Relaxed surfaces of Y6ZnS4 (Cmcm)

Miller indices refer to the conventional cell with roughly a = 3.9 Å, b = 13.0 Å, c = 20.1 Å. A slab's termination, or an adsorbate's site, needn't be the most stable one. Unless it was free, the lattice is the bulk crystal's, which may come from another functional.

A (134) slab (40 S, 60 Y and 10 Zn atoms), relaxed in r2SCAN:
110
Lattice="8.7217 0 0 1.7989 23.1419 0 0 0 27.967" pbc="T T F"
Y 2.616 14.541 7.91
Y 4.278 22.479 7.957
Zn 7.101 22.812 7.952
S 1.72 1.911 8.206
S 8.726 15.108 8.259
S 9.487 19.06 8.319
Y 7.826 1.073 8.423
Y 4.355 2.592 8.733
S 6.954 3.618 8.689
Y 6.083 15.552 8.936
Y 7.045 19.835 8.942
S 3.514 5.2 9.021
Y 0.878 4.339 9.146
Y 5.132 11.941 9.086
S 8.684 6.925 9.352
S 2.528 12.536 9.547
S 3.457 16.397 9.51
Y 6.066 6.104 9.562
Y 2.586 7.599 9.845
Y 10.308 20.938 10.034
Y 9.519 17.065 10.063
Y 8.67 13.151 10.201
Zn 4.953 9.283 10.343
Y 7.872 9.299 10.43
Zn 4.57 21.026 10.369
S 6.88 17.596 10.627
Y 6.984 22.706 10.768
S 6.068 13.779 10.884
S 7.82 0.351 10.979
Y 1.718 1.144 10.989
Y 4.301 18.228 11.346
S 4.301 2.138 11.362
Y 3.463 14.37 11.447
Y 6.961 2.903 11.457
Y 2.567 10.671 11.537
S 0.863 3.696 11.717
Y 3.434 4.725 11.862
S 9.524 14.992 12.024
S 6.094 5.379 12.09
Y 8.707 6.262 12.188
S 8.692 11.202 12.168
Y 7.629 19.496 12.599
Y 6.066 11.737 12.706
Y 6.901 15.681 12.66
Zn 1.908 19.581 12.718
Zn 2.428 7.925 12.771
Y 5.416 7.917 12.857
S 4.288 16.206 13.266
Y 4.339 21.255 13.253
S 3.456 12.41 13.42
S 6.967 22.04 13.439
Y 9.59 22.813 13.579
S 1.656 0.645 13.778
Y 1.673 16.825 13.887
Y 4.293 1.438 13.984
Y 9.553 13.009 13.984
Y 8.711 9.192 14.08
S 6.93 2.23 14.189
Y 0.794 3.204 14.388
S 3.417 3.977 14.528
S 6.928 13.607 14.547
Y 6.046 4.762 14.714
S 6.096 9.811 14.701
Y 4.969 18.1 15.11
Zn 8.476 6.436 15.249
Zn 7.956 18.092 15.196
Y 3.483 10.336 15.307
Y 4.319 14.28 15.261
Y 2.755 6.521 15.368
S 1.692 14.815 15.799
Y 1.677 19.755 15.779
S 0.86 11.025 15.943
S 4.29 20.638 15.877
Y 6.951 21.292 16.105
S 9.521 22.321 16.25
Y 7.817 15.346 16.43
Y 6.921 11.647 16.52
Y 3.423 23.114 16.511
S 4.284 0.737 16.605
Y 6.083 7.789 16.621
Y 6.867 1.731 16.978
S 0.765 2.524 16.988
S 4.316 12.238 17.083
Y 3.401 3.311 17.199
S 3.504 8.421 17.34
Y 2.512 16.718 17.537
Zn 5.814 4.991 17.598
Zn 5.431 16.734 17.625
Y 1.714 12.866 17.766
Y 8.798 5.08 17.933
Y 0.865 8.952 17.904
Y 7.798 18.419 18.122
S 7.856 13.481 18.42
Y 4.319 19.914 18.405
S 6.927 9.62 18.457
S 1.701 19.092 18.615
Y 9.506 21.678 18.821
Y 5.252 14.076 18.881
S 6.87 20.817 18.946
Y 3.34 6.182 19.025
Y 4.302 10.465 19.031
Y 4.23 0.284 19.234
S 3.431 22.399 19.278
Y 0.759 1.802 19.544
S 0.897 6.957 19.648
S 1.658 10.909 19.708
S 6.865 0.964 19.761
Zn 3.284 3.205 20.015
Y 6.106 3.538 20.01
Y 7.768 11.476 20.057

A (135) slab (40 S, 60 Y and 10 Zn atoms), relaxed in r2SCAN with the first 50 atoms held:
110
Lattice="8.7217 0 0 -4.2927 24.7169 0 0 0 29.0664" pbc="T T F"
Y 5.343 6.248 12.031
Zn 2.372 6.282 11.985
Y 3.488 22.658 12.025
S 0.825 13.356 12.1
Y 6.065 10.07 12.342
S -2.636 23.582 12.345
Y 0 24.369 12.609
S 6.929 0.439 12.874
Y -1.772 13.95 12.876
S 3.468 10.664 13.119
Y 0.805 1.362 13.194
Zn 1.92 17.739 13.234
Y -1.05 17.772 13.187
S 3.428 2.101 13.409
Y -0.047 7.441 13.368
S 4.326 14.387 13.51
Y 6.044 2.91 13.666
Y 0.831 11.163 13.782
Y 4.34 19.416 13.899
S 6.059 7.939 14.055
Y 1.71 14.885 14.196
S -1.766 20.225 14.156
Zn -0.258 4.588 14.331
Y 2.712 4.554 14.378
S -1.805 11.662 14.446
Y 0.858 20.964 14.371
Y 3.435 8.376 14.689
S 3.455 21.887 14.691
Y -2.63 22.674 14.955
Y 4.319 12.256 15.222
S 0.006 23.461 15.22
S 0.838 8.97 15.465
Y 5.042 16.078 15.533
Y 2.604 24.385 15.54
Zn -0.71 16.044 15.58
Y 6.044 5.747 15.715
S 0.798 0.407 15.755
S 1.696 12.693 15.856
Y 3.414 1.216 16.012
Y 6.923 9.469 16.129
Y 1.71 17.722 16.245
S 3.428 6.245 16.401
Y -0.92 13.191 16.543
S 4.326 18.531 16.502
Y 0.082 2.86 16.724
Zn 5.834 2.893 16.677
Y -1.772 19.27 16.717
S 4.286 9.968 16.792
Y 0.805 6.682 17.035
S 0.825 20.193 17.037
Y 2.464 13.347 8.022
S -0.084 13.928 8.353
S 0.771 17.747 8.817
Y 4.258 21.14 8.781
Zn -1.644 21.504 8.772
Y 6.091 14.386 9.198
S 2.541 11.108 9.307
S 3.504 23.674 9.28
Y 0.891 22.834 9.381
Y -1.669 18.408 9.52
S 3.464 15.033 9.717
Y -2.58 24.327 9.804
S 4.316 0.63 9.898
Y 0.002 11.834 10.159
Y 6.966 1.314 10.392
S 0.88 2.171 10.397
Y 0.841 15.616 10.413
S 6.082 12.262 10.729
Y 1.585 19.421 10.718
S 6.076 3.866 10.884
Y 3.447 3.046 10.966
Zn 4.564 19.461 11.03
Y 2.545 9.076 11.099
S -1.796 16.097 11.085
Y -0.008 4.513 11.427
Y 3.469 12.814 11.418
S -0.047 9.57 11.641
Y -1.749 21.105 11.564
Y 4.329 16.571 11.782
S 0.876 21.888 11.858
Y 3.456 20.959 17.34
Y 1.675 10.523 17.524
S -2.629 21.753 17.505
S 6.891 7.225 17.799
Y 2.502 14.471 17.755
Zn 5.436 14.435 17.915
Y -0.049 22.674 17.937
Y 3.394 3.999 17.982
S 2.573 23.438 18.05
S -0.894 11.064 18.255
Y -3.524 24.24 18.343
Y 4.252 7.933 18.455
Y -0.923 16.143 18.489
Y 5.233 11.587 18.792
Zn 3.219 1.162 18.863
S 0.899 4.523 18.851
Y 6.135 1.154 19.019
S 1.708 16.779 19.019
Y 4.328 17.619 18.956
S 1.628 8.321 19.173
S -1.829 18.477 19.521
Y 0.802 19.334 19.527
Y -0.967 8.849 19.609
S 3.445 20.029 20.046
Y -2.678 21.046 20.071
Y 0.904 2.243 20.248
S -0.038 21.688 20.65
Y 2.581 22.566 20.555
Y -0.803 24.236 21.13
Zn -3.644 24.012 21.174

A (135) slab (40 S, 60 Y and 10 Zn atoms), relaxed in r2SCAN with the first 43 atoms held:
110
Lattice="8.7217 0 0 -4.2927 24.7169 0 0 0 28.2219" pbc="T T F"
S 0.006 7.216 12.029
Y 0.026 20.727 12.031
Y 2.604 8.139 12.349
S 5.267 17.441 12.274
Y 0.749 24.549 12.342
Zn 3.719 24.516 12.389
Y 1.751 14.218 12.524
S 5.227 8.878 12.565
S -2.597 21.164 12.665
Y -0.879 9.687 12.822
Y 2.63 17.94 12.938
Y 1.71 1.476 13.054
S -0.864 14.716 13.21
S 4.326 2.285 13.311
Y 3.509 21.662 13.352
Y 6.949 3.024 13.527
Y 4.511 11.331 13.533
Zn 1.541 11.364 13.487
S -0.006 18.439 13.602
S 0.825 3.947 13.846
Y 5.234 15.153 13.844
Y 3.461 4.734 14.111
S 6.098 5.521 14.376
Y -2.604 19.033 14.378
S 2.636 15.747 14.62
Y -0.026 6.445 14.695
Zn 1.089 22.821 14.735
Y -1.881 22.855 14.689
S 2.597 7.184 14.911
Y -0.879 12.523 14.87
S 3.494 19.47 15.011
Y 5.213 7.992 15.168
Y 0 16.246 15.284
Y 3.509 24.499 15.4
S 5.227 13.022 15.557
S 1.696 0.591 15.657
Y 0.879 19.968 15.698
Zn -1.089 9.67 15.833
Y 4.319 1.33 15.873
Y 1.881 9.637 15.879
S -2.636 16.745 15.948
S 6.917 2.253 16.192
Y 2.604 13.459 16.19
Y 1.646 3.207 7.927
Zn 4.475 3.532 7.925
S 2.601 24.491 7.977
S 0.883 5.751 8.404
Y -0.778 21.234 8.445
Y 6.99 4.901 8.532
Y 4.449 0.432 8.68
S -3.387 21.692 8.874
Y 3.516 6.383 8.992
S 6.11 7.417 9.024
Y 1.794 18.665 9.318
Y 0.031 8.092 9.544
Y 2.691 22.341 9.506
S 2.666 8.948 9.553
Y 7.696 1.479 9.868
S -0.824 19.047 9.901
S -0.874 10.645 10.05
Y 5.229 9.813 10.121
Zn 1.954 1.525 10.177
Y 4.31 15.824 10.292
S 0.055 22.888 10.301
Y 1.753 11.273 10.583
Y 5.29 19.591 10.583
Y 4.354 3.176 10.718
S 1.724 16.39 10.793
Y -2.597 23.345 10.938
S 6.984 3.951 11.011
Y 0.879 4.732 11.108
Zn 4.114 12.992 11.167
Y -1.672 12.939 11.32
S 2.65 20.166 11.302
S 3.465 5.66 11.561
Y -0.849 16.891 11.563
Y 6.109 6.453 11.72
Y 0.819 3.009 16.5
S 3.465 3.804 16.661
Y 3.479 17.312 16.678
S -0.022 14.024 16.942
Y 4.3 21.235 16.912
Y 6.051 4.738 17.119
Zn -1.484 21.201 17.056
S -0.052 5.503 17.208
Y 5.188 10.843 17.299
S 0.902 17.842 17.402
Y 2.574 6.283 17.483
Y 0.88 22.906 17.642
Y 6.023 14.554 17.71
Y -1.701 18.373 17.931
S 2.585 11.33 18.011
Zn 4.99 7.918 18.061
Y -2.595 24.366 18.099
S 3.507 23.537 18.174
S 3.388 15.126 18.311
Y -0.758 7.938 18.389
Y -0.103 11.588 18.446
S 4.26 0.516 18.667
Y 6.897 1.37 18.676
Y 0.832 15.659 18.795
S 0.819 2.042 19.195
Y 3.413 3.077 19.23
S 6.216 12.401 19.216
Y 2.53 9.027 19.513
Y -0.057 4.556 19.694
S 6.048 3.702 19.821
S 0.101 9.676 20.246
Zn 2.469 5.92 20.271
Y 5.307 6.241 20.319
